Relaxed point defects in GeCdIn3N5 (P21)

Each is one defect in a periodic cell, named by the atoms that it adds and removes. Nearby atoms may have rearranged, and its site needn't be the most stable one. Unless it was free, the lattice is the bulk crystal's, which may come from another functional.

One N vacancy (Cd8Ge8In24N39, charge +3), relaxed in r2SCAN:
79
Lattice="7.0126 -5.611 0.0003 7.0126 5.611 0.0003 -1.7536 0 14.8222" pbc="T T T"
In 3.469 -2.775 1.014
In 7.023 -2.756 0.975
N 3.706 -0.612 1.004
N 6.738 -0.641 0.978
In 3.413 2.4 1.002
In 7.009 2.794 1.012
N 6.717 4.943 0.982
N 5.251 -3.696 1.794
N 5.262 1.88 1.812
Ge 5.243 -0.009 1.916
Cd 1.744 -0.063 1.987
Cd 8.501 0.085 2.084
Ge 12.6 0.169 2.126
N 8.705 -3.363 2.175
N 8.767 2.275 2.165
N 5.268 -0.518 3.715
N 12.281 -0.536 3.761
Cd 5.248 -2.769 3.936
Cd 5.26 2.775 3.907
Ge 8.763 -2.804 3.986
N 1.729 -0.931 4.014
N 8.772 -0.931 3.986
Ge 8.764 2.813 3.993
N 7.208 -3.455 4.823
In 3.486 0.002 4.833
N 7.217 2.148 4.826
N 3.295 2.16 4.824
N 10.312 2.169 4.837
In 7.023 -0.007 4.898
In 10.478 0.024 4.857
In 0.065 0.004 4.959
In 3.473 -2.795 6.914
In 7.038 -2.797 6.897
N 3.52 -0.65 6.851
N 10.537 -0.656 6.859
N 7.008 -0.647 6.935
In 3.478 2.809 6.901
In 7.045 2.797 6.894
N 7.008 4.95 6.97
N 5.271 -3.457 7.887
In 5.232 0.006 7.936
In 8.801 0.001 7.943
In 12.245 0.004 7.949
N 5.273 2.155 7.886
N 8.749 -3.458 7.964
In 1.796 0.007 7.951
N 8.75 2.144 7.976
In 5.247 -2.831 9.954
In 8.796 -2.824 10.001
N 1.963 -0.669 9.995
N 5.058 -0.676 9.979
N 8.972 -0.665 10.004
In 5.258 2.779 9.955
In 8.789 2.787 10.01
N 5.078 4.936 9.993
N 3.525 -3.761 10.809
Ge 3.515 -0.006 10.826
Ge 10.544 -0.01 10.809
N 3.529 1.856 10.794
Cd 0.013 -0.015 10.929
Cd 6.983 -0.034 10.895
N 7.011 -3.339 11.107
N 7.013 2.241 11.123
N 3.527 -0.567 12.624
N 10.544 -0.58 12.635
Cd 3.552 -2.804 12.824
Cd 3.532 2.773 12.826
Ge 7.014 -2.818 12.902
Ge 6.987 2.82 12.907
N -0.012 -0.932 13.038
N 7.007 -0.944 13.084
In 8.748 0.12 13.43
In 1.785 -0.052 13.718
N 5.5 -3.462 13.802
In 5.228 0.029 13.759
In 12.264 0.023 13.753
N 1.551 2.138 13.756
N 5.483 2.161 13.811
N 8.554 2.185 13.798

One N vacancy (Cd8Ge8In24N39, charge +1), relaxed in r2SCAN:
79
Lattice="7.0126 -5.611 0.0003 7.0126 5.611 0.0003 -1.7536 0 14.8222" pbc="T T T"
In 3.488 -2.821 1.018
In 7.007 -2.811 1.01
N 3.744 -0.662 1.031
In 3.512 2.799 0.999
In 7.033 2.795 1.024
N 6.779 4.951 1.03
N 6.832 -0.653 1.065
N 10.706 -0.653 1.068
N 5.256 -3.74 1.793
N 5.261 1.871 1.787
Cd 1.753 -0.018 1.93
Ge 5.277 0.003 1.903
Ge 12.264 0.001 1.908
Cd 8.768 -0.039 2.082
N 8.768 -3.312 2.173
N 8.767 2.24 2.192
N 5.306 -0.515 3.725
N 12.23 -0.524 3.727
Cd 5.226 -2.808 3.859
Cd 5.28 2.798 3.855
Ge 8.762 -2.898 3.971
N 1.736 -0.892 4.008
Ge 8.762 2.844 3.967
N 7.205 -3.424 4.829
In 3.509 -0.001 4.812
In 7.129 -0.012 4.795
In 10.39 -0.01 4.757
N 3.3 2.195 4.839
N 7.229 2.161 4.819
N 10.29 2.167 4.832
In -0.018 -0.007 4.859
N 3.522 -0.632 6.839
N 10.502 -0.633 6.797
In 3.467 -2.788 6.897
In 7.034 -2.78 6.9
N -0.022 -0.627 6.92
N 7.022 -0.623 6.87
In 3.47 2.83 6.922
In 7.038 2.821 6.876
N 5.263 -3.438 7.885
In 1.78 0.012 7.937
In 5.244 0.016 7.922
In 8.79 0.025 7.939
In 12.222 0.016 7.923
N 5.272 2.173 7.885
N 8.741 -3.448 7.975
N 8.741 2.174 7.975
In 5.244 -2.819 9.971
In 8.785 -2.82 10.027
N 1.967 -0.653 9.989
N 5.069 -0.658 9.968
N 8.971 -0.66 9.98
In 5.251 2.796 9.97
In 8.785 2.8 10.025
N 5.05 4.955 9.97
N 3.52 -3.75 10.804
Ge 3.523 -0.004 10.846
N 3.527 1.862 10.801
Ge 10.517 -0.005 10.851
Cd -0.002 -0.026 10.954
Cd 7.016 -0.023 10.963
N 7.001 -3.354 11.114
N 7.004 2.261 11.115
N 3.524 -0.568 12.649
N 10.511 -0.57 12.651
Cd 3.512 -2.838 12.861
Ge 7.009 -2.817 12.924
Cd 3.519 2.771 12.859
Ge 7.01 2.795 12.926
N 0.002 -0.945 13.044
N 7.017 -0.948 13.045
N 5.485 -3.479 13.807
In 1.778 -0.02 13.783
In 5.26 -0.014 13.808
In 8.775 -0.015 13.807
In 12.254 -0.018 13.788
N 1.531 2.133 13.793
N 5.486 2.136 13.81
N 8.544 2.137 13.799

One N vacancy (Cd8Ge8In24N39, charge -1), loosely relaxed in r2SCAN:
79
Lattice="7.0126 -5.611 0.0003 7.0126 5.611 0.0003 -1.7536 0 14.8222" pbc="T T T"
In 3.491 -2.83 1.015
In 7.03 -2.825 1.029
N 3.705 -0.676 0.986
N 6.776 -0.676 0.993
N 10.741 -0.669 1.025
In 3.495 2.793 1
In 7.03 2.782 1.022
N 6.797 4.933 1.05
N 5.259 -3.766 1.77
N 5.255 1.86 1.758
Ge 5.238 -0.013 1.853
Cd 8.744 -0.03 1.946
Ge 12.269 -0.026 1.915
Cd 1.761 -0.059 1.995
N 8.782 -3.396 2.143
N 8.768 2.233 2.177
N 5.206 -0.563 3.638
N 12.254 -0.574 3.732
Cd 5.248 -2.832 3.842
Ge 8.784 -2.83 3.935
Cd 5.28 2.734 3.865
N 8.753 -0.96 3.979
Ge 8.761 2.744 3.991
N 1.738 -0.99 4.065
N 7.23 -3.509 4.755
In 0.007 -0.02 4.844
In 3.504 -0.018 4.833
In 10.465 -0.023 4.847
N 7.218 2.031 4.848
N 3.303 2.149 4.837
In 6.95 -0.185 4.893
N 10.325 2.14 4.852
In 6.983 -2.622 6.741
In 3.484 -2.742 6.898
N -0.027 -0.615 6.926
N 3.614 -0.571 6.91
N 10.425 -0.6 6.925
In 3.456 2.843 6.894
In 7.047 2.85 6.856
N 5.301 -3.385 7.868
N 8.661 -3.359 7.917
In 1.785 0.081 7.907
In 12.217 0.063 7.933
N 5.273 2.191 7.861
In 5.443 0.021 7.987
N 8.758 2.218 7.966
In 8.624 0.044 8.066
In 5.254 2.809 9.947
In 5.256 -2.794 9.964
In 8.776 -2.791 9.995
N 5.057 -0.653 10.033
N 1.947 -0.615 9.959
In 8.796 2.83 10.012
N 5.08 4.974 9.976
N 9.008 -0.659 10.09
N 3.533 -3.732 10.799
Ge 3.499 0.009 10.836
N 3.518 1.881 10.775
Ge 10.561 0.007 10.879
Cd 0.004 -0.008 10.956
Cd 7.022 -0.004 10.969
N 7.007 -3.345 11.106
N 7.011 2.284 11.101
N 3.491 -0.556 12.636
N 10.555 -0.55 12.68
Cd 3.519 2.79 12.84
Cd 3.518 -2.826 12.861
Ge 7.014 -2.807 12.915
Ge 7.01 2.802 12.917
N -0.007 -0.94 13.032
N 7.02 -0.938 13.048
N 5.49 -3.466 13.801
In 1.759 -0.007 13.775
In 5.239 -0.016 13.773
In 8.795 -0.016 13.794
In 12.274 -0.006 13.83
N 1.54 2.148 13.773
N 5.484 2.136 13.793
N 8.545 2.136 13.784

One N vacancy (Cd8Ge8In24N39, charge +2, atomic moments summing to 0.6 μB), loosely relaxed in r2SCAN:
79
Lattice="7.0126 -5.611 0.0003 7.0126 5.611 0.0003 -1.7536 0 14.8222" pbc="T T T"
In 3.482 -2.777 1.016
In 7.025 -2.778 0.986
N 3.725 -0.641 1.009
N 6.757 -0.642 0.991
In 3.463 2.72 0.995
In 7.037 2.778 1.018
N 6.78 4.937 1.001
N 5.255 -3.722 1.784
N 5.249 1.899 1.778
Ge 5.244 0.013 1.896
Cd 1.782 -0.003 1.963
Cd 8.652 0.008 1.99
Ge 12.47 0.084 2.015
N 8.751 -3.335 2.162
N 8.784 2.235 2.166
N 5.266 -0.515 3.699
N 12.27 -0.541 3.73
Cd 5.251 -2.784 3.9
Cd 5.257 2.773 3.886
Ge 8.767 -2.798 3.977
N 1.733 -0.932 3.991
N 8.77 -0.925 3.982
Ge 8.767 2.807 3.977
N 7.21 -3.455 4.814
In 3.486 -0.002 4.819
In 10.486 0.019 4.844
N 3.294 2.159 4.831
N 7.218 2.154 4.822
N 10.316 2.171 4.837
In 0.045 -0.002 4.902
In 7.026 -0.003 4.866
N 3.521 -0.642 6.848
In 3.472 -2.79 6.908
In 7.034 -2.794 6.885
N 7.003 -0.64 6.921
N 10.535 -0.649 6.858
In 3.476 2.813 6.9
In 7.039 2.81 6.884
N 6.995 4.967 6.943
N 5.269 -3.45 7.891
In 1.786 0.012 7.936
In 5.234 0.01 7.943
In 8.794 0.008 7.939
N 5.272 2.164 7.891
N 8.743 -3.452 7.963
In 12.239 0.008 7.962
N 8.745 2.155 7.971
In 5.241 -2.826 9.964
In 8.787 -2.824 10.005
N 1.958 -0.662 9.982
N 5.063 -0.668 9.992
N 8.967 -0.665 9.996
In 5.249 2.788 9.966
In 8.783 2.792 10.01
N 5.057 4.946 10.014
N 3.515 -3.754 10.809
Ge 3.507 -0.009 10.835
Ge 10.511 -0.004 10.848
N 3.521 1.856 10.798
Cd 7.011 -0.021 10.936
Cd 0.009 -0.029 10.95
N 7.004 -3.352 11.107
N 7.008 2.253 11.118
N 3.497 -0.578 12.632
N 10.512 -0.569 12.668
Cd 3.51 -2.837 12.85
Cd 3.526 2.776 12.835
Ge 7.001 -2.822 12.905
Ge 7.004 2.79 12.919
N 0.011 -0.952 13.052
N 7.001 -0.948 13.055
In 8.755 -0.004 13.73
N 5.485 -3.476 13.798
In 1.777 -0.009 13.768
In 5.218 0.005 13.759
In 12.269 -0.005 13.759
N 5.481 2.144 13.804
N 8.543 2.125 13.818
N 1.536 2.157 13.776

One Cd vacancy (Cd7Ge8In24N40, charge -2), relaxed in r2SCAN:
79
Lattice="7.0126 -5.611 0.0003 7.0126 5.611 0.0003 -1.7536 0 14.8222" pbc="T T T"
In 3.496 -2.83 1.004
In 7.032 -2.777 0.991
N 3.729 -0.672 1.042
N 6.772 -0.629 0.981
N 10.765 -0.625 0.987
In 3.493 2.837 0.985
In 7.027 2.783 1.013
N 6.796 4.939 1.034
N 5.276 -3.725 1.789
N 5.245 1.886 1.79
Cd 1.754 -0.001 1.933
Ge 5.263 0.01 1.889
Cd 8.765 -0.025 1.89
Ge 12.282 0.01 1.887
N 8.77 -3.34 2.161
N 8.77 2.25 2.174
N 5.268 -0.513 3.713
N 12.274 -0.516 3.711
Cd 5.254 -2.797 3.857
Cd 5.248 2.81 3.862
Ge 8.763 -2.782 3.958
N 1.741 -0.916 4.004
N 8.751 -0.91 3.985
Ge 8.765 2.823 3.966
N 7.213 -3.437 4.821
In 3.485 0.015 4.818
In 10.493 0.016 4.811
N 3.291 2.18 4.842
N 7.211 2.174 4.826
N 10.312 2.18 4.841
In 0.014 0.01 4.852
In 7.031 0.012 4.857
N 3.533 -0.621 6.849
N 10.538 -0.621 6.842
In 3.485 -2.774 6.918
In 7.04 -2.783 6.885
N -0.012 -0.616 6.917
N 7.001 -0.622 6.918
In 3.469 2.836 6.921
In 7.036 2.835 6.887
N 5.281 -3.437 7.904
N 5.271 2.175 7.887
N 8.737 -3.444 7.983
In 1.787 0.012 7.96
In 5.253 0.014 8.003
In 8.783 0.014 7.98
In 12.246 0.012 7.977
N 8.747 2.171 7.959
In 5.28 -2.748 10.01
In 8.753 -2.741 10.047
N 1.922 -0.699 9.983
N 4.993 -0.663 9.969
N 9.052 -0.66 9.951
In 5.271 2.719 10.011
In 8.762 2.716 10.047
N 5.104 4.913 9.993
N 3.559 -3.764 10.787
Ge 3.485 -0.029 10.817
Ge 10.549 -0.029 10.818
N 3.478 1.848 10.787
Cd 0.009 -0.057 10.979
N 7.009 -3.395 11.136
N 7.007 2.32 11.128
N 3.489 -0.588 12.629
N 10.534 -0.59 12.629
Cd 3.523 -2.852 12.842
Cd 3.504 2.756 12.843
Ge 7.01 -2.829 12.941
Ge 7.01 2.797 12.902
N 0.002 -0.943 13.096
N 7.014 -1.032 13.227
In 5.278 -0.015 13.674
In 8.749 -0.015 13.676
N 5.474 -3.515 13.81
In 1.784 -0.037 13.799
In 12.243 -0.036 13.793
N 1.542 2.097 13.802
N 5.481 2.137 13.801
N 8.548 2.138 13.791

One Cd vacancy (Cd7Ge8In24N40, charge -1, atomic moments summing to 0.7 μB), relaxed in r2SCAN:
79
Lattice="7.0126 -5.611 0.0003 7.0126 5.611 0.0003 -1.7536 0 14.8222" pbc="T T T"
In 3.495 -2.838 1.021
In 7.03 -2.79 1.007
N 3.729 -0.683 1.039
N 6.775 -0.643 0.983
N 10.759 -0.645 0.999
In 3.488 2.819 1.003
In 7.024 2.773 1.025
N 6.793 4.927 1.032
N 5.273 -3.741 1.786
N 5.245 1.871 1.787
Cd 1.752 -0.014 1.939
Ge 5.265 -0.003 1.888
Cd 8.762 -0.037 1.904
Ge 12.279 -0.004 1.891
N 8.766 -3.356 2.168
N 8.767 2.238 2.175
N 5.266 -0.527 3.709
N 12.276 -0.529 3.711
Cd 5.257 -2.809 3.857
Cd 5.248 2.8 3.859
Ge 8.761 -2.793 3.963
N 1.738 -0.927 4.006
N 8.75 -0.922 3.995
Ge 8.764 2.815 3.967
N 7.212 -3.448 4.828
In 0.013 0.002 4.85
In 3.485 0.007 4.806
In 7.027 0.004 4.847
In 10.495 0.009 4.801
N 3.292 2.17 4.841
N 7.211 2.165 4.827
N 10.312 2.17 4.84
N 3.532 -0.62 6.843
N 10.54 -0.621 6.841
In 3.492 -2.771 6.904
In 7.039 -2.784 6.882
N -0.011 -0.616 6.924
N 7.002 -0.624 6.918
In 3.465 2.838 6.905
In 7.039 2.838 6.878
N 5.28 -3.428 7.914
In 1.791 0.022 7.942
In 8.785 0.025 7.942
N 5.27 2.178 7.876
N 8.741 -3.434 7.989
In 5.251 0.018 7.977
In 12.247 0.025 7.959
N 8.751 2.174 7.957
N 9.1 -0.681 9.92
In 8.742 -2.772 10.048
In 5.287 -2.746 10.008
N 1.93 -0.673 9.979
N 4.981 -0.657 9.953
In 5.219 2.742 9.967
In 8.817 2.765 10.01
N 5.082 4.92 9.985
N 3.558 -3.75 10.803
Ge 3.49 -0.016 10.829
Ge 10.557 -0.007 10.846
N 3.481 1.858 10.804
Cd 0.005 -0.073 10.981
N 7.003 -3.403 11.138
N 7.008 2.471 11.103
N 3.49 -0.581 12.63
N 10.53 -0.579 12.638
Cd 3.521 -2.842 12.864
Ge 7.011 -2.825 12.945
Cd 3.502 2.765 12.862
Ge 7.01 2.807 12.951
N 0.002 -0.941 13.1
N 7.018 -1.018 13.179
In 5.275 -0.027 13.696
In 8.753 -0.025 13.716
N 5.474 -3.506 13.81
In 1.789 -0.028 13.811
In 12.242 -0.025 13.81
N 1.54 2.105 13.804
N 5.479 2.128 13.796
N 8.547 2.131 13.791

One Ge vacancy (Cd8Ge7In24N40, charge -4), relaxed in r2SCAN:
79
Lattice="7.0126 -5.611 0.0003 7.0126 5.611 0.0003 -1.7536 0 14.8222" pbc="T T T"
In 3.504 -2.773 0.989
In 7.019 -2.775 1
N 10.751 -0.66 1.027
In 3.495 2.796 1.017
In 7.028 2.796 1.022
N 6.78 4.952 1.031
N 3.708 -0.632 1.082
N 6.814 -0.633 1.076
N 5.259 -3.723 1.788
N 5.261 1.887 1.818
Cd 1.738 0.011 1.93
Ge 5.264 0.007 1.908
Cd 8.783 0.009 1.93
Ge 12.269 0.014 1.893
N 8.758 -3.336 2.173
N 8.783 2.274 2.169
N 5.263 -0.512 3.727
N 12.262 -0.506 3.706
Cd 5.251 -2.79 3.862
Cd 5.253 2.824 3.885
Ge 8.764 -2.775 3.965
N 1.736 -0.907 3.995
N 8.777 -0.907 3.994
Ge 8.767 2.835 3.96
N 7.21 -3.428 4.809
In 0.007 0.024 4.837
In 3.481 0.016 4.82
In 7.039 0.019 4.835
In 10.499 0.021 4.845
N 3.293 2.179 4.835
N 7.218 2.18 4.808
N 10.311 2.184 4.833
N 3.516 -0.62 6.833
N 6.978 4.987 6.85
In 3.468 -2.773 6.922
In 7.007 -2.76 6.886
N 6.993 -0.612 6.856
N 10.531 -0.648 6.856
In 3.469 2.814 6.929
In 7.055 2.839 6.89
N 5.257 -3.49 7.842
N 8.715 -3.422 7.944
N 8.749 2.113 7.935
N 5.285 2.191 7.867
In 1.765 0.023 7.966
In 5.225 0.023 7.994
In 8.762 -0.024 7.955
In 12.264 -0.021 7.965
N 1.691 -0.726 9.855
N 5.338 -0.742 9.873
In 5.263 -2.783 9.968
N 8.976 -0.66 9.984
In 5.216 2.751 10.028
In 8.79 2.844 10.009
N 5.067 4.958 9.991
In 8.827 -2.87 10.061
N 3.525 -3.765 10.769
Ge 10.525 -0.02 10.826
N 3.526 1.896 10.806
Cd 0.012 -0.039 10.974
Cd 7.021 -0.036 10.972
N 7.005 -3.384 11.155
N 7.024 2.233 11.151
N 10.52 -0.552 12.651
Cd 3.516 -2.822 12.814
N 3.503 -0.683 12.827
Cd 3.516 2.712 12.786
Ge 7.017 -2.831 12.938
Ge 7.009 2.779 12.937
N 0.001 -0.966 13.109
N 7.017 -0.965 13.107
In 5.199 -0.023 13.747
N 5.503 -3.508 13.833
In 1.816 -0.019 13.754
In 8.786 -0.025 13.775
In 12.255 -0.026 13.776
N 1.533 2.138 13.832
N 5.488 2.132 13.839
N 8.529 2.105 13.824

One Ge vacancy (Cd8Ge7In24N40, charge -3, atomic moments summing to 0.7 μB), relaxed in r2SCAN:
79
Lattice="7.0126 -5.611 0.0003 7.0126 5.611 0.0003 -1.7536 0 14.8222" pbc="T T T"
In 3.504 -2.788 0.997
In 7.019 -2.791 1.011
N 10.75 -0.667 1.022
In 3.489 2.79 1.026
In 7.034 2.792 1.031
N 6.78 4.946 1.026
N 3.711 -0.646 1.074
N 6.813 -0.647 1.068
N 5.258 -3.735 1.79
N 5.261 1.877 1.807
Cd 1.741 -0.005 1.932
Ge 5.265 -0.002 1.903
Cd 8.781 -0.005 1.933
Ge 12.269 0.003 1.893
N 8.758 -3.353 2.176
N 8.784 2.259 2.171
N 5.264 -0.523 3.722
N 12.261 -0.523 3.704
Cd 5.249 -2.801 3.862
Cd 5.253 2.807 3.879
Ge 8.764 -2.79 3.967
N 1.735 -0.921 3.996
N 8.778 -0.922 3.996
Ge 8.769 2.821 3.962
N 7.209 -3.444 4.811
In 0.004 0.008 4.831
In 3.481 0.002 4.81
In 7.041 0.004 4.83
In 10.5 0.008 4.841
N 3.294 2.166 4.839
N 7.218 2.164 4.809
N 10.311 2.169 4.837
N 3.517 -0.642 6.824
In 3.469 -2.795 6.919
In 7.005 -2.775 6.876
N 7.007 -0.627 6.859
N 10.532 -0.643 6.865
In 3.47 2.822 6.917
In 7.061 2.827 6.879
N 6.968 4.975 6.853
N 5.261 -3.479 7.876
N 8.721 -3.443 7.932
In 1.762 -0.004 7.939
N 5.284 2.172 7.855
In 5.232 -0.002 7.963
In 8.765 -0.02 7.961
In 12.264 -0.012 7.973
N 8.745 2.121 7.965
N 1.737 -0.656 9.877
N 5.288 -0.66 9.896
In 8.712 -2.887 10.006
In 5.223 -2.721 9.982
N 8.988 -0.708 9.988
In 5.332 2.739 9.96
In 8.818 2.894 10.021
N 5.055 4.911 9.994
N 3.523 -3.776 10.779
Ge 10.525 -0.037 10.834
N 3.528 2.165 10.835
Cd -0.002 -0.042 10.971
Cd 7.035 -0.041 10.97
N 7.054 2.234 11.149
N 6.966 -3.381 11.153
N 10.52 -0.576 12.653
Cd 3.516 -2.762 12.81
N 3.505 -0.596 12.751
Ge 7.008 -2.824 12.943
Cd 3.515 2.736 12.923
Ge 7.015 2.787 12.941
N -0.004 -0.958 13.096
N 7.021 -0.959 13.094
N 5.485 -3.494 13.825
In 1.814 -0.031 13.76
In 5.201 -0.034 13.755
In 8.786 -0.016 13.78
In 12.256 -0.015 13.782
N 1.517 2.13 13.833
N 5.502 2.126 13.841
N 8.546 2.119 13.812

One In vacancy (Cd8Ge8In23N40, charge -3), loosely relaxed in r2SCAN:
79
Lattice="7.0126 -5.611 0.0003 7.0126 5.611 0.0003 -1.7536 0 14.8222" pbc="T T T"
In 7.03 -2.745 0.941
In 3.503 -2.846 0.992
N 10.757 -0.683 1.04
In 7.028 2.677 0.973
In 3.505 2.77 0.997
N 3.725 -0.691 1.062
N 6.79 4.886 1.053
N 6.783 -0.689 1.151
N 5.283 -3.756 1.777
Cd 8.731 -0.042 1.842
N 5.246 1.848 1.837
Cd 1.741 -0.029 1.906
Ge 5.279 -0.039 1.922
Ge 12.289 -0.015 1.886
N 8.765 -3.372 2.163
N 8.785 2.237 2.182
N 12.26 -0.519 3.727
Cd 5.255 -2.797 3.815
N 5.223 -0.524 3.783
Ge 8.756 -2.783 3.939
Cd 5.251 2.809 3.851
N 1.722 -0.92 4.015
N 8.754 -0.917 4.009
Ge 8.762 2.821 3.953
N 7.207 -3.437 4.82
In -0.001 0.018 4.83
In 3.453 0.031 4.81
In 7.022 0.006 4.822
In 10.479 0.028 4.797
N 3.282 2.191 4.848
N 7.214 2.169 4.83
N 10.31 2.187 4.845
N 3.508 -0.607 6.849
In 3.468 -2.761 6.899
In 7.024 -2.756 6.858
N -0.035 -0.605 6.905
N 6.996 -0.599 6.915
N 10.521 -0.597 6.856
In 7.038 2.845 6.871
In 3.465 2.861 6.897
N 5.269 -3.416 7.886
In 5.227 0.04 7.944
In 1.761 0.056 7.915
N 5.267 2.201 7.879
N 8.728 -3.398 7.962
In 8.775 0.034 7.971
In 12.238 0.036 7.962
N 8.74 2.186 7.967
N 1.925 -0.666 9.902
N 5.04 -0.651 9.947
In 5.258 -2.798 9.994
In 8.77 -2.769 10.038
N 8.93 -0.615 10.016
In 5.247 2.789 9.995
In 8.788 2.794 10.043
N 5.051 4.946 9.981
N 3.496 1.85 10.736
N 3.533 -3.754 10.786
Ge 3.47 -0.032 10.843
Ge 10.514 -0.01 10.874
Cd 0.022 -0.034 10.979
N 7.012 -3.385 11.095
N 7.011 2.269 11.11
Cd 6.847 -0.014 11.202
N 3.487 -0.63 12.549
N 10.543 -0.604 12.643
Cd 3.622 -2.787 12.886
Ge 7.066 -2.841 12.942
Cd 3.582 2.648 12.875
Ge 7.028 2.819 12.95
N 0.089 -0.912 13.027
N 7.068 -1.034 13.099
N 5.543 -3.575 13.802
In 1.915 -0.067 13.792
In 8.763 -0.052 13.776
N 1.59 2.068 13.802
N 8.596 2.123 13.77
N 5.512 2.274 13.782
In 5.284 5.501 13.803

One In vacancy (Cd8Ge8In23N40, charge -2, atomic moments summing to 0.7 μB), loosely relaxed in r2SCAN:
79
Lattice="7.0126 -5.611 0.0003 7.0126 5.611 0.0003 -1.7536 0 14.8222" pbc="T T T"
In 3.513 -2.837 1.006
In 7.031 -2.718 0.957
N 10.759 -0.679 1.033
In 3.488 2.779 1.013
N 6.791 4.891 1.034
N 3.727 -0.686 1.062
N 6.796 -0.654 1.128
In 7.026 2.715 1.068
N 5.291 -3.756 1.765
N 5.24 1.856 1.825
Cd 1.744 -0.022 1.92
Ge 5.288 -0.032 1.915
Cd 8.742 -0.046 1.865
Ge 12.287 -0.014 1.887
N 8.756 -3.372 2.165
N 8.794 2.237 2.182
N 12.267 -0.531 3.715
Cd 5.26 -2.802 3.821
N 5.222 -0.526 3.766
Ge 8.755 -2.789 3.948
Cd 5.24 2.8 3.869
N 1.722 -0.929 4.012
N 8.754 -0.924 4.013
Ge 8.767 2.813 3.965
N 7.206 -3.446 4.822
In -0.002 0.009 4.833
In 3.458 0.016 4.813
In 7.017 -0.005 4.827
In 10.487 0.012 4.799
N 3.279 2.174 4.848
N 7.213 2.158 4.824
N 10.317 2.171 4.841
N 3.508 -0.624 6.85
In 3.47 -2.774 6.897
In 7.028 -2.765 6.864
N -0.037 -0.619 6.902
N 6.995 -0.61 6.919
N 10.53 -0.614 6.853
In 3.465 2.846 6.898
In 7.039 2.833 6.871
N 5.27 -3.424 7.891
In 1.758 0.039 7.908
In 5.225 0.025 7.945
N 5.269 2.186 7.884
N 8.731 -3.417 7.965
In 8.784 0.019 7.957
In 12.24 0.028 7.958
N 8.741 2.168 7.963
N 1.929 -0.661 9.905
In 5.253 -2.807 9.994
In 8.762 -2.784 10.03
N 5.029 -0.656 9.96
N 8.94 -0.631 10.003
In 5.244 2.79 9.98
In 8.808 2.797 10.021
N 5.061 4.945 9.987
N 3.531 -3.763 10.804
N 3.502 1.852 10.754
Ge 3.465 -0.031 10.855
Ge 10.515 -0.019 10.863
Cd 0.024 -0.041 10.976
N 7.003 -3.393 11.111
Cd 6.884 -0.038 11.133
N 7.02 2.257 11.096
N 3.433 -0.624 12.56
N 10.554 -0.609 12.643
Cd 3.497 2.687 12.846
Cd 3.628 -2.762 12.882
Ge 7.053 -2.806 12.939
Ge 7.114 2.808 12.896
N 7.084 -0.998 13.054
N 0.054 -0.944 13.056
N 5.538 -3.538 13.807
In 1.899 -0.054 13.811
In 8.774 -0.066 13.776
In 12.28 -0.053 13.802
N 1.557 2.074 13.816
N 8.601 2.105 13.785
N 5.503 2.431 13.782

One interstitial N atom (Cd8Ge8In24N41, charge +1, atomic moments summing to 1.4 μB), loosely relaxed in r2SCAN:
81
Lattice="7.0126 -5.611 0.0003 7.0126 5.611 0.0003 -1.7536 0 14.8222" pbc="T T T"
In 6.964 -2.782 0.934
In 3.464 -2.797 1.018
N 10.73 -0.659 1.031
N 3.712 -0.645 1.039
N 6.779 -0.637 1
In 3.464 2.811 1.021
In 7.037 2.802 0.97
N 6.778 4.951 0.999
N 5.239 -3.728 1.743
N 5.246 1.883 1.757
Cd 1.724 -0.018 1.939
Ge 5.257 0.011 1.883
Cd 8.754 -0.012 1.933
Ge 12.27 0.019 1.87
N 8.676 -3.35 2.093
N 8.747 2.237 2.171
N 5.3 -0.54 3.695
N 12.297 -0.479 3.695
Cd 5.585 2.918 3.682
Cd 5.209 -2.851 3.81
Ge 8.522 -2.755 3.831
N 1.706 -0.967 3.996
N 8.752 -0.94 4.019
Ge 8.783 2.774 3.97
N 2.98 1.883 4.653
N 7.118 -3.426 4.83
In 3.517 -0.26 4.79
In 10.522 -0.045 4.838
In 0.024 0.024 4.867
In 7.025 0.009 4.874
N 7.271 2.137 4.871
N 10.328 2.147 4.851
N 3.942 2.564 5.179
In 3.509 -2.805 6.922
In 7.07 -2.734 6.885
N 0.006 -0.589 6.93
N 3.562 -0.634 6.861
N 7.019 -0.589 6.942
N 10.561 -0.52 6.923
In 7.054 2.865 6.894
In 3.574 2.997 7.278
N 5.321 -3.381 7.918
In 1.818 0.038 7.921
N 8.769 -3.416 7.977
In 5.256 0.048 7.973
In 8.786 0.091 7.967
In 12.308 0.093 8.003
N 5.373 2.198 8.024
N 8.762 2.226 7.983
In 5.255 -2.77 9.998
N 1.972 -0.608 9.978
N 5.072 -0.62 10.012
N 8.987 -0.638 9.987
In 8.806 2.849 10.024
N 5.078 4.978 10.018
In 8.781 -2.791 10.05
In 5.3 2.826 10.083
N 3.529 -3.723 10.793
N 3.529 1.899 10.815
Ge 3.516 0.032 10.859
Ge 10.529 0.022 10.858
Cd 0.028 0.01 10.978
Cd 7.041 0.001 10.971
N 7.01 -3.33 11.113
N 7.061 2.274 11.14
N 3.496 -0.547 12.647
N 10.511 -0.548 12.648
Cd 3.491 -2.812 12.85
Ge 7.008 -2.797 12.922
Cd 3.496 2.803 12.883
Ge 7.031 2.815 12.938
N 0.01 -0.928 13.048
N 7.016 -0.93 13.043
N 5.466 -3.467 13.755
In 1.77 0.006 13.804
In 5.244 0.004 13.767
In 8.781 -0.001 13.8
In 12.257 -0.002 13.772
N 5.486 2.147 13.774
N 8.55 2.149 13.811
N 1.521 2.152 13.803
